Relaxed structures from a DFT study of In on C's site in SiC (P63mc); 4H polytype, hexagonal (h) C site

They can include metastable forms, forms that only their symmetry keeps from distorting, and reference structures, such as a clean host or a free molecule. Many lattices were held, and may come from another functional.

A supercell with the defect (35 C, 1 In and 36 Si atoms, charge +1, net moment 2 μB), relaxed in r2SCAN:
72
Lattice="9.228 0 0 4.614 7.9917 0 0 0 10.0714" pbc="T T T"
Si 4.615 2.665 0.01
Si 3.08 5.324 0.01
Si 6.151 5.324 0.01
Si 9.229 5.326 0.001
Si 7.692 7.989 0.001
Si 10.767 7.989 0.001
C 1.598 2.696 1.776
C 7.632 2.696 1.776
C 4.616 7.921 1.776
C 6.156 -0.001 1.894
C 4.615 2.662 1.889
C 3.078 5.325 1.889
C 6.153 5.325 1.889
C 9.229 5.323 1.894
C 7.689 7.991 1.894
Si 9.229 1.774 2.057
Si 3.075 1.782 2.493
Si 6.155 1.782 2.493
Si 4.615 4.438 2.508
Si 7.685 4.431 2.493
Si 10.774 4.432 2.493
Si 6.145 7.099 2.493
Si 9.229 7.101 2.519
Si 12.314 7.099 2.493
In 9.229 1.773 4.326
C 3.114 1.767 4.4
C 6.115 1.768 4.401
C 4.615 4.438 4.407
C 7.678 4.473 4.4
C 10.782 4.473 4.401
C 6.177 7.071 4.401
C 9.229 7.101 4.411
C 12.281 7.073 4.4
Si 4.615 2.665 5.035
Si 3.081 5.324 5.035
Si 6.15 5.323 5.035
Si 9.23 5.333 5.04
Si 7.698 7.985 5.04
Si 10.76 7.986 5.04
Si 1.855 2.844 5.219
Si 7.376 2.844 5.219
Si 4.615 7.625 5.219
C 4.614 2.661 6.919
C 3.077 5.327 6.919
C 6.154 5.325 6.919
C 9.23 5.328 6.918
C 7.693 7.988 6.918
C 10.765 7.988 6.918
C 1.579 2.685 7.022
C 7.651 2.685 7.022
C 4.615 7.943 7.022
Si 1.557 0.875 7.569
Si 4.615 0.886 7.56
Si 7.673 0.876 7.569
Si 3.116 3.572 7.6
Si 6.114 3.572 7.6
Si 9.229 3.57 7.569
Si 4.615 6.169 7.6
Si 7.691 6.213 7.56
Si 10.768 6.214 7.56
C 1.546 0.882 9.438
C 7.684 0.882 9.438
C 3.112 3.57 9.445
C 6.118 3.57 9.445
C 9.229 3.558 9.438
C 4.615 6.173 9.445
C 4.615 0.888 9.451
C 7.689 6.212 9.451
C 10.77 6.212 9.451
Si 1.574 2.682 10.001
Si 7.656 2.682 10.001
Si 4.615 7.949 10.001

A supercell with the defect (127 C, 1 In and 128 Si atoms, charge +1, net moment 2 μB), relaxed in r2SCAN:
256
Lattice="12.304 0 0 6.152 10.6556 0 0 0 20.1428" pbc="T T T"
C 1.596 2.697 1.765
C 10.705 2.7 1.764
C 6.153 10.583 1.763
C 3.07 0.003 1.887
C 6.152 0 1.885
C 9.234 0.003 1.887
C 4.618 2.668 1.873
C 7.685 2.668 1.873
C 3.082 5.328 1.873
C 6.152 5.327 1.876
C 9.221 5.329 1.873
C 12.304 5.321 1.887
C 4.615 7.984 1.873
C 7.688 7.985 1.873
C 10.765 7.991 1.885
C 13.842 7.991 1.885
Si 12.302 1.773 2.061
Si 3.079 1.788 2.488
Si 6.152 1.779 2.503
Si 9.225 1.789 2.487
Si 4.618 4.442 2.505
Si 7.687 4.442 2.505
Si 10.755 4.437 2.489
Si 13.854 4.437 2.488
Si 6.153 7.1 2.505
Si 9.226 7.103 2.505
Si 12.304 7.103 2.513
Si 15.383 7.102 2.503
Si 7.682 9.759 2.488
Si 10.766 9.768 2.513
Si 13.844 9.769 2.513
Si 16.928 9.759 2.487
In 12.304 1.776 4.339
C 3.138 1.777 4.406
C 6.154 1.772 4.404
C 9.17 1.779 4.405
C 4.622 4.445 4.409
C 7.688 4.446 4.409
C 10.737 4.492 4.406
C 13.874 4.494 4.406
C 6.155 7.1 4.409
C 9.233 7.107 4.406
C 12.306 7.106 4.411
C 15.378 7.108 4.405
C 7.72 9.717 4.406
C 16.891 9.717 4.405
C 10.768 9.769 4.411
C 13.844 9.769 4.411
Si 4.658 2.674 5.044
Si 7.648 2.676 5.044
Si 6.154 5.329 5.041
Si 12.304 5.338 5.044
Si 3.106 5.362 5.043
Si 9.203 5.364 5.04
Si 4.602 7.95 5.043
Si 7.708 7.952 5.04
Si 10.768 7.993 5.036
Si 13.84 7.994 5.036
Si 9.236 10.651 5.044
Si 12.305 10.653 5.037
Si 15.373 10.652 5.044
Si 1.864 2.853 5.224
Si 10.437 2.857 5.223
Si 6.154 10.273 5.222
C 3.076 0.001 6.928
C 6.153 0.001 6.924
C 9.23 0.001 6.927
C 4.62 2.669 6.936
C 7.685 2.669 6.935
C 3.083 5.331 6.935
C 6.153 5.328 6.932
C 9.223 5.331 6.934
C 12.305 5.328 6.928
C 4.616 7.986 6.935
C 7.69 7.986 6.933
C 10.766 7.992 6.924
C 13.844 7.992 6.924
C 1.583 2.691 7.037
C 10.724 2.691 7.033
C 6.154 10.607 7.032
Si 1.554 0.88 7.593
Si 4.618 0.889 7.565
Si 7.686 0.889 7.565
Si 10.752 0.88 7.592
Si 3.115 3.575 7.631
Si 6.152 3.555 7.574
Si 9.189 3.576 7.629
Si 12.305 3.569 7.593
Si 4.616 6.214 7.574
Si 7.688 6.214 7.572
Si 10.763 6.219 7.565
Si 13.845 6.219 7.565
Si 6.153 8.834 7.628
Si 9.23 8.876 7.565
Si 12.304 8.879 7.558
Si 15.378 8.876 7.565
C 12.303 8.878 9.448
C 1.539 0.886 9.47
C 4.612 0.889 9.454
C 7.689 0.889 9.454
C 10.763 0.886 9.47
C 3.093 3.561 9.496
C 6.151 3.552 9.461
C 9.209 3.561 9.495
C 12.303 3.553 9.471
C 4.614 6.214 9.461
C 7.688 6.214 9.46
C 10.763 6.214 9.454
C 13.842 6.213 9.454
C 6.151 8.858 9.494
C 9.225 8.878 9.454
C 15.38 8.878 9.454
Si 1.542 2.666 10.092
Si 4.622 2.662 10.097
Si 7.681 2.662 10.096
Si 10.761 2.666 10.092
Si 6.152 5.328 10.086
Si 9.225 5.336 10.096
Si 12.304 5.332 10.086
Si 15.383 5.336 10.097
Si 7.695 7.985 10.096
Si 10.767 7.992 10.078
Si 13.84 7.992 10.078
Si 16.912 7.985 10.096
Si 6.152 10.65 10.092
Si 9.231 10.653 10.086
Si 12.304 10.654 10.078
Si 15.376 10.653 10.085
C 0 -0.001 11.968
C 3.078 -0.001 11.965
C 6.152 -0.001 11.96
C 9.226 -0.001 11.964
C 1.539 2.665 11.969
C 4.618 2.661 11.972
C 7.687 2.662 11.972
C 10.765 2.665 11.968
C 6.152 5.328 11.966
C 9.229 5.333 11.972
C 12.304 5.331 11.965
C 15.38 5.333 11.972
C 7.694 7.99 11.971
C 10.767 7.993 11.96
C 13.841 7.993 11.96
C 16.914 7.99 11.972
Si 3.079 1.776 12.595
Si 6.153 1.772 12.599
Si 9.228 1.776 12.595
Si 12.305 1.777 12.595
Si 4.616 4.441 12.597
Si 7.691 4.441 12.597
Si 10.768 4.443 12.595
Si 13.843 4.443 12.595
Si 6.153 7.104 12.597
Si 9.233 7.107 12.598
Si 12.305 7.107 12.593
Si 15.377 7.107 12.599
Si 7.693 9.768 12.595
Si 10.769 9.767 12.593
Si 13.841 9.767 12.593
Si 16.917 9.768 12.595
C 3.079 1.777 14.481
C 6.154 1.773 14.482
C 9.229 1.777 14.481
C 12.306 1.778 14.48
C 4.616 4.442 14.483
C 7.692 4.442 14.483
C 10.769 4.443 14.481
C 13.844 4.443 14.481
C 6.154 7.106 14.483
C 9.234 7.108 14.482
C 12.306 7.108 14.482
C 15.378 7.108 14.482
C 7.694 9.769 14.481
C 10.77 9.768 14.482
C 13.842 9.768 14.482
C 16.919 9.769 14.481
Si 0.001 0 15.097
Si 3.08 0 15.101
Si 6.153 -0.001 15.106
Si 9.227 0 15.1
Si 1.54 2.665 15.097
Si 4.618 2.662 15.099
Si 7.689 2.662 15.099
Si 10.767 2.665 15.097
Si 6.153 5.329 15.103
Si 9.23 5.332 15.099
Si 12.305 5.332 15.101
Si 15.38 5.332 15.099
Si 7.695 7.992 15.099
Si 10.769 7.994 15.106
Si 13.842 7.994 15.106
Si 16.916 7.992 15.099
C 1.542 2.666 16.979
C 4.619 2.661 16.98
C 7.685 2.661 16.98
C 10.763 2.666 16.979
C 6.152 5.328 16.987
C 9.229 5.334 16.979
C 12.304 5.333 16.983
C 15.38 5.334 16.98
C 7.696 7.989 16.979
C 10.768 7.993 16.993
C 13.841 7.993 16.993
C 16.913 7.989 16.979
C 6.152 10.652 16.979
C 9.233 10.653 16.983
C 12.304 10.654 16.993
C 15.376 10.653 16.983
Si 1.542 0.885 17.596
Si 4.614 0.887 17.616
Si 7.689 0.887 17.616
Si 10.761 0.885 17.596
Si 3.087 3.558 17.591
Si 6.151 3.551 17.611
Si 9.215 3.558 17.591
Si 12.303 3.556 17.596
Si 4.613 6.215 17.611
Si 7.69 6.215 17.611
Si 10.765 6.216 17.616
Si 13.841 6.216 17.616
Si 6.152 8.865 17.591
Si 9.228 8.879 17.616
Si 12.303 8.879 17.622
Si 15.379 8.879 17.616
C 1.541 0.883 19.484
C 4.612 0.887 19.513
C 7.688 0.887 19.513
C 10.76 0.884 19.483
C 3.1 3.565 19.467
C 6.15 3.551 19.505
C 9.199 3.565 19.466
C 12.302 3.555 19.484
C 4.613 6.213 19.505
C 7.687 6.213 19.505
C 10.764 6.214 19.513
C 13.841 6.214 19.513
C 6.15 8.847 19.466
C 9.226 8.877 19.513
C 12.302 8.878 19.518
C 15.378 8.877 19.513
Si 6.151 10.614 20.05
Si 3.073 0 20.127
Si 6.151 -0.001 20.135
Si 9.229 0 20.127
Si 1.571 2.682 20.051
Si 4.617 2.667 20.121
Si 7.685 2.668 20.12
Si 10.73 2.683 20.05
Si 3.081 5.328 20.121
Si 6.151 5.327 20.126
Si 9.221 5.328 20.121
Si 12.303 5.324 20.127
Si 4.615 7.985 20.12
Si 7.687 7.985 20.121
Si 10.764 7.99 20.135
Si 13.841 7.99 20.135

A supercell with the defect (35 C, 1 In and 36 Si atoms, charge +1, net moment 2 μB), relaxed in HSE06 with r2SCAN's correction to the forces for the k-mesh:
72
Lattice="9.2062 0 0 4.6031 7.9728 0 0 0 10.0483" pbc="T T T"
Si 4.601 2.658 0.009
Si 3.069 5.312 0.009
Si 6.133 5.312 0.009
Si 9.204 5.314 -0.001
Si 7.67 7.971 -0.001
Si 10.738 7.971 -0.001
C 1.596 2.693 1.766
C 7.612 2.692 1.766
C 4.604 7.903 1.766
C 3.067 0.001 1.888
C 6.141 0.001 1.888
C 4.604 2.658 1.884
C 3.07 5.315 1.884
C 6.138 5.315 1.884
C 9.207 5.312 1.888
Si 9.21 1.774 2.037
Si 3.069 1.782 2.485
Si 6.145 1.783 2.485
Si 4.607 4.432 2.499
Si 7.67 4.424 2.485
Si 10.75 4.424 2.485
Si 6.132 7.088 2.485
Si 9.21 7.089 2.511
Si 12.288 7.088 2.485
In 9.213 1.778 4.304
C 3.11 1.772 4.387
C 6.109 1.773 4.388
C 4.61 4.436 4.394
C 7.667 4.469 4.387
C 10.761 4.469 4.388
C 6.167 7.065 4.388
C 9.213 7.093 4.398
C 12.259 7.067 4.387
Si 3.078 0 5.026
Si 6.135 0.001 5.026
Si 4.607 2.664 5.018
Si 3.076 5.318 5.018
Si 6.139 5.317 5.018
Si 9.211 5.326 5.026
Si 1.856 2.844 5.209
Si 7.358 2.846 5.209
Si 4.607 7.609 5.209
C 6.137 -0.001 6.9
C 4.604 2.657 6.898
C 3.07 5.317 6.898
C 6.14 5.315 6.898
C 9.208 5.318 6.9
C 7.676 7.972 6.9
C 1.576 2.681 7.007
C 7.633 2.681 7.007
C 4.605 7.926 7.007
Si 1.551 0.874 7.549
Si 4.602 0.884 7.54
Si 7.653 0.874 7.549
Si 9.205 3.562 7.549
Si 7.671 6.199 7.54
Si 10.74 6.199 7.54
Si 3.108 3.565 7.58
Si 6.096 3.565 7.58
Si 4.602 6.152 7.58
C 1.536 0.877 9.414
C 4.598 0.884 9.427
C 7.66 0.877 9.414
C 9.201 3.547 9.414
C 3.1 3.56 9.421
C 6.095 3.56 9.421
C 4.598 6.154 9.421
C 7.664 6.195 9.427
C 10.738 6.195 9.427
Si 1.568 2.677 9.972
Si 7.633 2.677 9.972
Si 4.601 7.929 9.972

A supercell with the defect (35 C, 1 In and 36 Si atoms, charge +1, net moment 2 μB), relaxed in PBEsol with r2SCAN's correction to the forces for the k-mesh:
72
Lattice="9.2371 0 0 4.6185 7.9995 0 0 0 10.0796" pbc="T T T"
Si 4.615 2.667 0.009
Si 3.077 5.33 0.009
Si 6.153 5.33 0.009
Si 9.234 5.332 -0.001
C 1.599 2.701 1.779
C 7.638 2.701 1.777
C 4.62 7.928 1.778
C 3.078 0 1.892
C 6.161 0.001 1.893
C 4.619 2.666 1.889
C 3.079 5.332 1.889
C 6.159 5.333 1.889
C 9.238 5.331 1.893
Si 9.239 1.779 2.04
Si 3.079 1.786 2.494
Si 6.164 1.788 2.494
Si 4.622 4.446 2.506
Si 7.696 4.44 2.493
Si 10.785 4.44 2.494
Si 6.154 7.111 2.494
Si 9.241 7.113 2.519
Si 12.327 7.111 2.494
In 9.246 1.784 4.326
C 3.122 1.774 4.398
C 6.13 1.777 4.399
C 4.626 4.451 4.405
C 7.696 4.489 4.397
C 10.795 4.488 4.399
C 6.194 7.088 4.398
C 9.246 7.118 4.412
C 12.299 7.092 4.398
Si 3.09 -0.001 5.041
Si 6.157 0.002 5.041
Si 4.623 2.675 5.035
Si 3.088 5.337 5.035
Si 6.158 5.334 5.035
Si 9.242 5.345 5.041
Si 1.873 2.861 5.225
Si 7.377 2.864 5.223
Si 4.626 7.625 5.223
C 6.157 0 6.921
C 4.618 2.665 6.919
C 6.162 5.334 6.92
C 9.239 5.336 6.922
C 12.316 5.336 6.92
C 7.701 7.998 6.921
C 1.578 2.688 7.028
C 7.662 2.689 7.029
C 4.62 7.957 7.029
Si 1.556 0.876 7.572
Si 4.617 0.887 7.563
Si 7.679 0.877 7.572
Si 3.118 3.577 7.601
Si 6.116 3.577 7.601
Si 9.236 3.574 7.572
Si 4.617 6.173 7.6
Si 7.697 6.22 7.564
Si 10.776 6.221 7.563
C 1.541 0.88 9.446
C 7.685 0.88 9.445
C 9.231 3.558 9.445
C 4.613 0.887 9.456
C 3.109 3.571 9.451
C 6.115 3.571 9.45
C 4.612 6.174 9.451
C 7.689 6.215 9.456
C 10.773 6.216 9.456
Si 1.571 2.685 10.005
Si 7.659 2.685 10.004
Si 4.616 7.956 10.004
Si 7.696 7.997 10.079
Si 10.773 7.997 10.079
